Relaxed structures from a DFT study of a Si dangling bond (backed by two Si and one O) near the interface of SiO2 on Si(001)

They can include metastable forms and reference structures, such as a clean host or a free molecule. Learned potentials proposed many of the starting structures, and made any amorphous part.

A reaction's end (H6O86Si166, charge +1, net moment 1 μB), relaxed in r2SCAN:
258
Lattice="12.1738 0 0 0 12.1738 0 -0.3008 0.1299 29.8115" pbc="T T T"
O 0.975 8.328 -0.001
O 5.98 6.071 0.1
Si 9.368 11.25 0.106
O 3.818 1.389 0.21
Si 2.47 8.95 0.401
Si 2.267 0.926 0.534
O 10.424 10.087 0.472
Si 4.491 5.554 0.634
Si 11.736 7.677 0.626
Si 7.123 10.567 0.623
Si 5.296 1.924 0.694
Si 11.916 3.909 0.725
Si 7.469 6.618 0.666
Si 9.568 3.284 0.884
O 9.889 0.3 1.014
Si 2.33 10.984 1.675
Si 3.527 7.342 1.821
Si 6.122 0.081 1.918
Si 1.123 2.436 1.944
Si 7.212 8.59 1.927
Si 10.915 9.432 1.916
Si 8.423 4.966 2.028
Si 12.111 5.869 1.977
Si 4.829 3.738 2.066
Si 9.669 1.396 2.212
Si 4.181 11.562 3.139
Si 5.334 8.011 3.235
Si 0.522 10.42 3.156
Si 2.926 3.143 3.309
Si 1.773 6.642 3.253
Si 9.047 9.094 3.325
Si 7.812 0.69 3.428
Si 11.589 1.786 3.444
Si 6.653 4.285 3.403
Si 10.256 5.556 3.38
Si 1.132 8.552 4.534
Si 3.553 1.222 4.554
Si 6.002 6.18 4.634
Si 4.76 9.806 4.622
Si 10.884 3.682 4.688
Si 2.372 4.92 4.716
Si 8.449 10.963 4.663
Si -0.041 12.112 4.716
Si 7.212 2.483 4.782
Si 9.66 7.344 4.753
Si 1.788 0.612 6.01
Si 5.338 1.835 6.013
Si 0.529 4.309 6.041
Si 4.212 5.529 6.03
Si 11.531 7.974 6.01
Si 2.938 9.158 5.964
Si 6.602 10.37 6.005
Si 10.268 11.559 6.04
Si 9.072 3.074 6.072
Si 7.808 6.737 6.053
Si 9.676 1.231 7.391
Si 1.152 2.458 7.361
Si 4.782 3.676 7.375
Si 8.434 4.904 7.407
Si -0.064 6.141 7.383
Si 3.578 7.354 7.366
Si 7.211 8.561 7.403
Si 10.887 9.757 7.411
Si 2.365 10.968 7.371
Si 5.991 12.196 7.372
Si 7.828 0.641 8.726
Si 11.503 1.861 8.733
Si 2.964 3.08 8.736
Si 10.277 5.527 8.738
Si 1.768 6.723 8.735
Si 0.54 10.395 8.748
Si 4.177 11.574 8.741
Si 6.604 4.27 8.751
Si 5.395 7.938 8.76
Si 9.05 9.145 8.764
Si -0.064 0.057 10.106
Si 3.565 1.245 10.088
Si 7.235 2.457 10.11
Si 10.908 3.7 10.092
Si 2.379 4.901 10.109
Si 5.988 6.091 10.125
Si 9.642 7.306 10.129
Si 1.145 8.548 10.076
Si 4.789 9.766 10.11
Si 8.442 10.999 10.091
Si 5.391 1.845 11.445
Si 9.069 3.118 11.447
Si 11.505 7.912 11.43
Si 2.957 9.139 11.444
Si 10.267 11.632 11.44
Si 1.749 0.663 11.482
Si 0.572 4.278 11.468
Si 4.176 5.496 11.521
Si 7.816 6.671 11.5
Si 6.617 10.396 11.451
Si 10.884 9.766 12.723
Si 9.705 1.319 12.797
Si -0.027 6.101 12.808
Si 7.182 8.546 12.775
Si 2.34 10.964 12.772
Si 5.993 12.213 12.823
Si 1.187 2.485 12.892
Si 4.806 3.635 12.852
Si 8.449 4.864 12.919
Si 3.536 7.35 12.859
Si 9.052 9.13 14.041
Si 7.825 0.807 14.116
Si 0.51 10.32 14.1
Si 4.142 11.559 14.148
Si 11.496 1.919 14.221
Si 10.361 5.507 14.185
Si 5.387 7.96 14.178
Si 3.045 3.019 14.29
Si 6.578 4.221 14.281
Si 1.74 6.689 14.256
Si 8.64 11.125 15.201
Si 9.718 7.385 15.448
Si -0.067 12.174 15.422
Si 5.967 6.146 15.511
Si 3.581 1.112 15.639
Si 2.498 4.887 15.617
Si 1.016 8.526 15.565
Si 4.673 9.737 15.55
Si 10.924 3.723 15.651
Si 7.176 2.398 15.765
H 7.296 10.704 15.936
Si 7.927 6.6 16.661
Si 10.332 11.449 16.74
Si 1.787 0.108 16.84
Si 8.901 3.574 16.917
Si 0.676 4.333 16.948
Si 11.236 8.442 16.907
Si 2.76 9.326 16.852
Si 5.506 1.136 17.038
Si 4.293 5.562 17.037
Si 6.095 10.943 16.98
O 8.291 5.082 17.161
O 10.727 9.954 17.26
O 2.309 10.815 17.351
O 0.401 5.796 17.61
H 4.788 4.336 17.735
O 7.824 7.684 17.883
O 1.278 0.776 18.23
O 1.021 3.358 18.212
O 3.038 8.404 18.188
O 6.81 10.191 18.234
O 9.238 3.109 18.447
O 11.337 7.845 18.42
Si 4.119 7.283 18.681
Si 7.001 8.676 18.846
Si 11.716 6.345 18.867
O 10.377 5.468 19.001
O 5.513 8.072 18.972
Si 1.572 2.112 19.079
Si 4.59 1.39 19.253
O 3.183 2.23 19.271
Si 9.67 4.156 19.624
O 4.321 12.041 19.793
O 5.614 2.166 20.23
O 0.435 6.328 20.189
O 3.701 6.699 20.154
O 7.829 8.82 20.213
O 8.391 4.652 20.443
O 0.78 1.987 20.479
O 10.761 3.425 20.523
H 2.14 11.011 20.584
O 6.056 5.715 20.809
O 10.585 0.876 21.139
O 7.997 1.479 21.074
H 2.417 7.958 21.124
O 8.708 11.152 21.117
Si 3.466 11.398 21.055
Si 11.528 2.201 21.215
Si 4.694 6.35 21.416
Si 6.56 2.042 21.543
Si 7.267 4.937 21.546
Si 8.126 9.705 21.545
Si 9.104 0.445 21.652
Si 0.547 6.932 21.685
O 4.227 10.109 21.663
O 1.724 8.032 21.788
O 11.324 7.639 22.061
O 3.36 0.365 22.197
O 6.745 3.527 22.154
O 5.057 7.708 22.196
O 6.727 9.82 22.329
O 3.991 5.245 22.351
O 9.211 9.038 22.511
Si 5.235 9.265 22.595
O 5.871 1.075 22.652
O 11.764 2.649 22.747
O 0.782 5.659 22.652
O 7.777 5.868 22.767
Si 4.342 1.138 23.221
O 3.906 2.686 23.176
O 9.958 4.58 23.206
Si 10.401 8.239 23.231
O 9.016 0.534 23.265
Si 3.867 4.228 23.608
Si 10.98 3.516 23.871
Si 8.95 5.664 23.868
O 9.74 7.047 24.115
Si 1.067 5.297 24.196
O 11.297 9.156 24.225
O 4.972 9.435 24.189
O 2.442 4.48 24.311
O 11.287 0.246 24.46
Si 9.833 0.935 24.595
O 4.244 0.444 24.683
O 5.037 4.508 24.697
O 10.068 2.526 24.757
O -0.111 4.327 24.755
O 1.136 6.665 25.035
O 1.691 12.001 24.957
O 4.811 7.052 25.121
O 8.372 5.12 25.264
Si 5.432 8.509 25.446
O 7.059 8.498 25.59
Si 0.215 12.167 25.604
Si 11.178 9.387 25.836
Si 3.08 12.277 25.761
O 9.045 0.437 25.888
Si 4.942 5.627 25.867
O 9.583 9.436 26.084
O -0.248 10.761 26.301
Si 1.112 7.379 26.483
O 2.258 8.522 26.502
O 0.31 1.329 26.559
O 11.858 8.142 26.638
Si 8.069 9.264 26.61
O 2.908 1.4 26.725
Si 7.742 5.074 26.744
O 3.303 11.006 26.728
O 3.665 5.276 26.77
O 6.275 5.751 26.761
O 7.444 10.746 26.819
O 4.817 8.975 26.873
O 7.452 3.55 27.177
Si 8.266 12.091 27.182
Si 3.322 9.479 27.252
Si 1.555 1.936 27.451
O 1.749 3.556 27.61
O 1.371 6.213 27.599
O 7.259 1.031 27.757
Si 2.469 5.015 27.814
O 8.735 5.866 27.758
O 8.172 8.463 28.009
Si 7.282 2.514 28.397
O 9.322 11.731 28.354
Si 8.743 7.148 28.782
O 3.026 9.382 28.843
O 1.272 1.217 28.878
H -0.155 4.278 29.129
O 5.892 2.618 29.24
H 6.032 10.478 29.194
O 8.562 2.793 29.34
O 3.156 5.156 29.278
O 10.272 7.42 29.317

A reaction's end (H6O86Si166, charge +1, net moment 1 μB), relaxed in r2SCAN:
258
Lattice="12.1738 0 0 0 12.1738 0 -0.3008 0.1299 29.8115" pbc="T T T"
O 0.974 8.329 -0.003
O 5.977 6.073 0.1
Si 9.362 11.251 0.107
O 3.813 1.389 0.212
Si 2.469 8.95 0.4
Si 2.262 0.927 0.535
O 10.416 10.085 0.471
Si 4.489 5.555 0.637
Si 11.735 7.679 0.624
Si 7.116 10.567 0.621
Si 5.292 1.923 0.692
Si 11.909 3.909 0.723
Si 7.465 6.62 0.665
Si 9.561 3.283 0.883
O 9.885 0.298 1.018
Si 2.324 10.984 1.673
Si 3.521 7.341 1.822
Si 6.115 0.08 1.917
Si 1.115 2.436 1.944
Si 7.204 8.591 1.925
Si 10.909 9.432 1.915
Si 8.415 4.965 2.026
Si 12.103 5.868 1.974
Si 4.823 3.737 2.066
Si 9.662 1.396 2.213
Si 4.173 11.561 3.138
Si 5.327 8.01 3.235
Si 0.515 10.419 3.155
Si 2.918 3.142 3.308
Si 1.764 6.641 3.251
Si 9.04 9.093 3.323
Si 7.804 0.689 3.428
Si 11.581 1.786 3.445
Si 6.645 4.284 3.403
Si 10.248 5.555 3.377
Si 1.122 8.55 4.533
Si 3.542 1.22 4.553
Si 5.99 6.179 4.634
Si 4.749 9.804 4.621
Si 10.874 3.681 4.687
Si 2.36 4.918 4.714
Si 8.439 10.96 4.662
Si 12.122 12.11 4.715
Si 7.202 2.481 4.781
Si 9.649 7.342 4.751
Si 1.777 0.609 6.009
Si 5.327 1.833 6.011
Si 0.518 4.306 6.04
Si 4.195 5.531 6.028
Si 11.519 7.971 6.009
Si 2.925 9.156 5.963
Si 6.591 10.366 6.003
Si 10.258 11.555 6.038
Si 9.061 3.072 6.071
Si 7.797 6.734 6.051
Si 9.662 1.226 7.388
Si 1.137 2.453 7.359
Si 4.765 3.676 7.366
Si 8.422 4.902 7.405
Si 12.096 6.136 7.383
Si 3.56 7.354 7.37
Si 7.197 8.556 7.401
Si 10.873 9.753 7.409
Si 2.352 10.964 7.372
Si 5.979 12.192 7.369
Si 7.813 0.635 8.723
Si 11.487 1.854 8.732
Si 2.95 3.077 8.73
Si 6.584 4.273 8.74
Si 10.266 5.521 8.739
Si 1.747 6.726 8.742
Si 0.525 10.39 8.748
Si 4.165 11.569 8.739
Si 5.38 7.935 8.761
Si 9.035 9.139 8.76
Si -0.085 0.049 10.105
Si 3.554 1.243 10.081
Si 7.206 2.459 10.091
Si 10.888 3.688 10.093
Si 2.366 4.897 10.103
Si 5.975 6.087 10.125
Si 9.628 7.301 10.127
Si 1.117 8.549 10.089
Si 4.778 9.763 10.11
Si 8.424 10.99 10.088
Si 5.378 1.84 11.443
Si 9.029 3.117 11.43
Si 11.471 7.919 11.45
Si 2.944 9.13 11.441
Si 10.247 11.62 11.441
Si 1.736 0.657 11.467
Si 0.559 4.274 11.46
Si 4.16 5.487 11.518
Si 7.805 6.672 11.498
Si 6.604 10.388 11.456
Si 9.623 1.303 12.768
Si -0.045 6.093 12.804
Si 7.178 8.539 12.781
Si 10.814 9.761 12.762
Si 2.336 10.968 12.76
Si 5.991 12.216 12.822
Si 1.178 2.474 12.879
Si 4.797 3.627 12.854
Si 8.43 4.86 12.91
Si 3.528 7.34 12.854
Si 11.421 1.968 14.134
Si 8.981 9.177 14.121
Si 0.516 10.28 14.07
Si 4.149 11.522 14.134
Si 7.816 0.749 14.163
Si 10.342 5.508 14.178
Si 1.731 6.673 14.24
Si 5.374 7.961 14.168
Si 3.028 3.015 14.297
Si 6.571 4.221 14.283
Si 11.788 12.115 15.202
Si 9.706 7.387 15.442
Si 8.304 11.042 15.427
Si 5.974 6.153 15.503
Si 3.704 1.114 15.615
Si 10.907 3.722 15.643
Si 2.501 4.888 15.622
Si 1.037 8.509 15.561
Si 4.773 9.757 15.561
Si 7.169 2.397 15.755
H 0.844 0.403 16.078
Si 7.935 6.585 16.672
Si 10.198 11.409 16.729
Si 2.836 9.275 16.807
Si 6.411 10.919 16.814
Si 8.891 3.555 16.911
Si 0.676 4.307 16.932
Si 11.243 8.435 16.891
Si 2.105 0.123 17.01
Si 4.316 5.545 17.034
Si 5.591 1.069 17.052
O 8.282 5.059 17.156
O 10.741 9.953 17.231
O 2.296 10.745 17.327
O 0.405 5.752 17.629
H 4.81 4.306 17.707
O 7.851 7.629 17.922
O 1.021 3.281 18.159
O 3.067 8.367 18.158
O 6.88 10.154 18.198
O 1.432 0.724 18.333
O 9.244 3.098 18.443
O 11.357 7.836 18.402
Si 4.154 7.263 18.679
Si 7.03 8.668 18.84
Si 11.712 6.335 18.865
O 10.363 5.472 18.993
O 5.537 8.063 18.97
Si 1.632 2.136 19.114
Si 4.629 1.409 19.249
O 3.24 2.301 19.28
Si 9.673 4.15 19.616
O 4.288 12.075 19.789
O 5.659 2.162 20.233
O 0.422 6.318 20.193
O 3.719 6.696 20.154
O 7.84 8.814 20.222
O 8.399 4.634 20.449
O 0.814 2.018 20.494
O 10.783 3.43 20.504
H 2.14 11.016 20.613
O 6.069 5.71 20.816
O 10.616 0.882 21.14
O 8.029 1.486 21.09
H 2.428 7.936 21.107
O 8.736 11.154 21.112
Si 3.471 11.412 21.065
Si 11.547 2.216 21.216
Si 4.712 6.356 21.419
Si 8.141 9.709 21.543
Si 6.59 2.043 21.557
Si 7.28 4.935 21.553
Si 9.134 0.444 21.654
Si 0.551 6.932 21.684
O 4.248 10.126 21.657
O 1.731 8.03 21.765
O 11.334 7.644 22.069
O 3.372 0.372 22.214
O 6.761 3.528 22.171
O 5.075 7.721 22.189
O 6.745 9.838 22.331
O 4.005 5.257 22.361
O 9.222 9.046 22.517
Si 5.254 9.278 22.59
O 5.89 1.075 22.659
O 11.776 2.666 22.746
O 0.794 5.662 22.654
O 7.791 5.875 22.767
Si 4.361 1.145 23.231
O 3.927 2.694 23.178
O 9.968 4.587 23.212
Si 10.41 8.246 23.237
O 9.042 0.525 23.266
Si 3.881 4.235 23.613
Si 10.991 3.524 23.876
Si 8.959 5.671 23.873
O 9.75 7.054 24.122
Si 1.079 5.302 24.198
O 11.307 9.163 24.229
O 4.982 9.443 24.184
O 2.452 4.482 24.313
O 11.308 0.251 24.46
Si 9.853 0.935 24.597
O 4.261 0.456 24.696
O 5.047 4.514 24.706
O 10.081 2.527 24.758
O -0.1 4.335 24.76
O 1.149 6.671 25.035
O 1.709 12.003 24.965
O 4.816 7.06 25.118
O 8.377 5.125 25.266
Si 5.44 8.516 25.441
O 7.068 8.503 25.585
Si 0.231 12.171 25.607
Si 11.187 9.393 25.84
Si 3.095 12.284 25.771
O 9.064 0.437 25.89
Si 4.948 5.638 25.871
O 9.592 9.441 26.089
O -0.238 10.767 26.305
Si 1.121 7.386 26.483
O 2.266 8.531 26.5
O 0.321 1.336 26.557
O 11.867 8.148 26.64
Si 8.076 9.268 26.608
O 2.917 1.406 26.735
Si 7.744 5.081 26.747
O 3.317 11.013 26.739
O 3.67 5.287 26.773
O 6.281 5.765 26.764
O 7.451 10.751 26.813
O 4.825 8.98 26.87
O 7.446 3.557 27.178
Si 8.272 12.095 27.178
Si 3.331 9.483 27.254
Si 1.561 1.942 27.453
O 1.752 3.563 27.609
O 1.377 6.221 27.6
O 7.261 1.037 27.744
Si 2.472 5.021 27.814
O 8.738 5.868 27.761
O 8.172 8.466 28.007
Si 7.278 2.516 28.393
O 9.32 11.736 28.357
Si 8.742 7.153 28.782
O 3.032 9.38 28.845
O 1.268 1.224 28.879
H -0.162 4.278 29.126
O 5.888 2.612 29.237
H 6.027 10.48 29.191
O 8.557 2.791 29.338
O 3.155 5.158 29.28
O 10.271 7.425 29.315

A reaction's end (H6O86Si166, charge +1, net moment 1 μB), relaxed in r2SCAN:
258
Lattice="12.1738 0 0 0 12.1738 0 -0.3008 0.1299 29.8115" pbc="T T T"
O 0.973 8.328 0
O 5.979 6.07 0.102
Si 9.365 11.25 0.108
O 3.815 1.389 0.213
Si 2.468 8.952 0.4
Si 2.265 0.925 0.534
O 10.42 10.085 0.473
Si 4.49 5.553 0.634
Si 11.735 7.677 0.626
Si 7.119 10.566 0.624
Si 5.294 1.923 0.694
Si 11.912 3.91 0.725
Si 7.467 6.618 0.667
Si 9.565 3.283 0.887
O 9.887 0.298 1.018
Si 2.327 10.984 1.676
Si 3.523 7.341 1.82
Si 6.118 0.08 1.919
Si 1.119 2.436 1.944
Si 7.207 8.59 1.928
Si 10.912 9.431 1.917
Si 8.419 4.965 2.031
Si 12.107 5.868 1.978
Si 4.826 3.737 2.067
Si 9.666 1.395 2.215
Si 4.177 11.561 3.14
Si 5.329 8.011 3.236
Si 0.518 10.421 3.157
Si 2.922 3.142 3.31
Si 1.769 6.642 3.254
Si 9.043 9.094 3.325
Si 7.807 0.69 3.429
Si 11.586 1.786 3.446
Si 6.647 4.286 3.406
Si 10.253 5.556 3.381
Si 1.128 8.553 4.534
Si 3.547 1.22 4.555
Si 5.994 6.181 4.637
Si 4.753 9.806 4.625
Si 10.881 3.681 4.69
Si 2.366 4.919 4.717
Si 8.444 10.963 4.664
Si -0.045 12.111 4.718
Si 7.207 2.483 4.784
Si 9.654 7.345 4.754
Si 1.783 0.61 6.013
Si 5.332 1.835 6.014
Si 0.525 4.307 6.044
Si 4.201 5.532 6.034
Si 11.526 7.976 6.009
Si 2.93 9.159 5.969
Si 6.596 10.37 6.006
Si 10.263 11.558 6.04
Si 9.067 3.075 6.072
Si 7.801 6.738 6.053
Si 9.67 1.231 7.39
Si 1.147 2.454 7.366
Si 4.773 3.677 7.373
Si 8.429 4.906 7.406
Si -0.069 6.143 7.38
Si 3.565 7.356 7.374
Si 7.204 8.561 7.404
Si 10.881 9.758 7.412
Si 2.356 10.968 7.38
Si 5.983 12.195 7.373
Si 7.822 0.64 8.724
Si 11.494 1.858 8.736
Si 2.96 3.078 8.74
Si 6.595 4.274 8.745
Si 10.273 5.536 8.733
Si 1.752 6.728 8.746
Si 4.172 11.572 8.746
Si 5.387 7.938 8.762
Si 9.043 9.144 8.763
Si 0.527 10.396 8.757
Si -0.08 0.057 10.118
Si 3.56 1.241 10.095
Si 7.228 2.461 10.1
Si 10.909 3.71 10.082
Si 2.372 4.899 10.109
Si 5.982 6.09 10.124
Si 9.637 7.309 10.132
Si 1.12 8.551 10.093
Si 4.778 9.762 10.116
Si 8.435 10.999 10.088
Si 5.396 1.848 11.449
Si 9.059 3.15 11.423
Si 2.944 9.133 11.447
Si 1.739 0.662 11.486
Si 0.564 4.282 11.47
Si 4.169 5.493 11.517
Si 7.81 6.674 11.496
Si 11.475 7.931 11.459
Si 6.62 10.375 11.45
Si 10.245 11.63 11.456
Si 9.697 1.358 12.766
Si -0.035 6.104 12.812
Si 7.173 8.529 12.786
Si 10.834 9.776 12.778
Si 2.32 10.958 12.77
Si 5.963 12.182 12.816
Si 1.175 2.486 12.894
Si 4.799 3.635 12.854
Si 8.445 4.874 12.918
Si 3.528 7.341 12.856
Si 7.747 0.954 14.053
Si 9.002 9.122 14.106
Si 0.497 10.316 14.11
Si 4.117 11.547 14.149
Si 11.481 1.914 14.223
Si 10.361 5.501 14.189
Si 5.368 7.964 14.174
Si 3.039 3.015 14.291
Si 6.574 4.233 14.278
Si 1.739 6.683 14.254
H 8.814 12.035 14.593
Si -0.105 12.162 15.427
Si 5.976 6.16 15.513
Si 9.739 7.371 15.468
Si 3.572 1.108 15.633
Si 2.507 4.887 15.617
Si 1.057 8.528 15.565
Si 4.749 9.768 15.555
Si 8.382 10.877 15.568
Si 10.926 3.718 15.654
Si 7.139 2.422 15.806
Si 7.943 6.589 16.675
Si 1.766 0.109 16.831
Si 2.815 9.348 16.84
Si 6.357 10.963 16.797
Si 10.317 11.423 16.784
Si 8.909 3.567 16.923
Si 0.689 4.321 16.948
Si 11.284 8.431 16.917
Si 5.507 1.08 17.017
Si 4.303 5.571 17.04
O 8.284 5.065 17.169
O 10.801 9.946 17.283
O 2.308 10.82 17.329
O 0.411 5.782 17.611
H 4.795 4.345 17.739
O 7.846 7.653 17.907
O 6.895 10.181 18.148
O 1.263 0.766 18.229
O 1.035 3.348 18.21
O 3.052 8.419 18.179
O 11.359 7.829 18.429
O 9.247 3.095 18.45
Si 4.139 7.307 18.674
Si 7.022 8.698 18.818
Si 11.727 6.327 18.871
O 5.527 8.106 18.948
O 10.384 5.453 18.993
Si 1.581 2.098 19.077
Si 4.601 1.356 19.235
O 3.194 2.201 19.254
Si 9.68 4.144 19.626
O 4.327 12.021 19.799
O 3.723 6.724 20.149
O 5.629 2.143 20.202
O 0.442 6.302 20.194
O 7.823 8.846 20.202
O 8.401 4.642 20.444
O 0.795 1.983 20.482
O 10.775 3.42 20.524
H 2.14 11 20.589
O 6.07 5.723 20.8
O 10.597 0.876 21.148
O 8.01 1.486 21.073
H 2.418 7.954 21.119
O 8.717 11.159 21.126
Si 3.468 11.388 21.059
Si 11.543 2.199 21.219
Si 4.71 6.358 21.411
Si 6.562 2.035 21.526
Si 7.27 4.931 21.539
Si 8.128 9.712 21.542
Si 9.113 0.452 21.657
Si 0.55 6.922 21.685
O 4.225 10.101 21.677
O 1.725 8.023 21.783
O 6.731 3.524 22.134
O 11.326 7.628 22.058
O 3.357 0.36 22.197
O 5.076 7.707 22.206
O 4.002 5.247 22.338
O 6.734 9.828 22.336
O 9.213 9.03 22.498
O 5.872 1.069 22.636
Si 5.245 9.265 22.602
O 0.786 5.652 22.655
O 11.779 2.649 22.751
O 7.78 5.851 22.768
Si 4.345 1.137 23.211
O 3.915 2.687 23.163
O 9.97 4.576 23.21
Si 10.401 8.233 23.223
O 9.018 0.546 23.27
Si 3.879 4.229 23.595
Si 10.995 3.515 23.876
Si 8.956 5.656 23.868
O 9.738 7.044 24.11
Si 1.08 5.294 24.196
O 11.295 9.15 24.218
O 4.979 9.434 24.197
O 2.456 4.479 24.304
O 11.29 0.241 24.46
Si 9.84 0.937 24.599
O 4.248 0.45 24.679
O 5.047 4.51 24.686
O 10.085 2.526 24.766
O -0.097 4.325 24.762
O 1.152 6.664 25.032
O 1.697 11.998 24.955
O 4.807 7.052 25.128
O 8.381 5.114 25.266
Si 5.435 8.505 25.453
O 7.062 8.49 25.596
Si 0.22 12.161 25.601
Si 11.181 9.38 25.83
Si 3.085 12.277 25.756
O 9.051 0.44 25.892
Si 4.945 5.622 25.863
O 9.587 9.43 26.085
O -0.242 10.753 26.295
Si 1.119 7.378 26.48
O 2.261 8.524 26.503
O 0.313 1.322 26.558
O 11.863 8.135 26.631
Si 8.074 9.261 26.611
O 2.91 1.398 26.725
Si 7.745 5.071 26.744
O 3.311 11.007 26.724
O 3.671 5.259 26.767
O 6.278 5.746 26.757
O 7.45 10.744 26.817
O 4.821 8.973 26.88
O 7.454 3.547 27.179
Si 8.268 12.09 27.182
Si 3.325 9.482 27.252
Si 1.556 1.931 27.449
O 1.747 3.552 27.611
O 1.379 6.211 27.596
O 7.259 1.028 27.758
Si 2.472 5.009 27.811
O 8.734 5.865 27.76
O 8.175 8.465 28.014
Si 7.28 2.511 28.398
O 9.321 11.731 28.357
Si 8.742 7.148 28.784
O 3.024 9.388 28.844
O 1.271 1.213 28.878
H -0.159 4.279 29.129
O 5.89 2.615 29.24
H 6.029 10.479 29.194
O 8.558 2.789 29.344
O 3.158 5.153 29.276
O 10.272 7.418 29.319
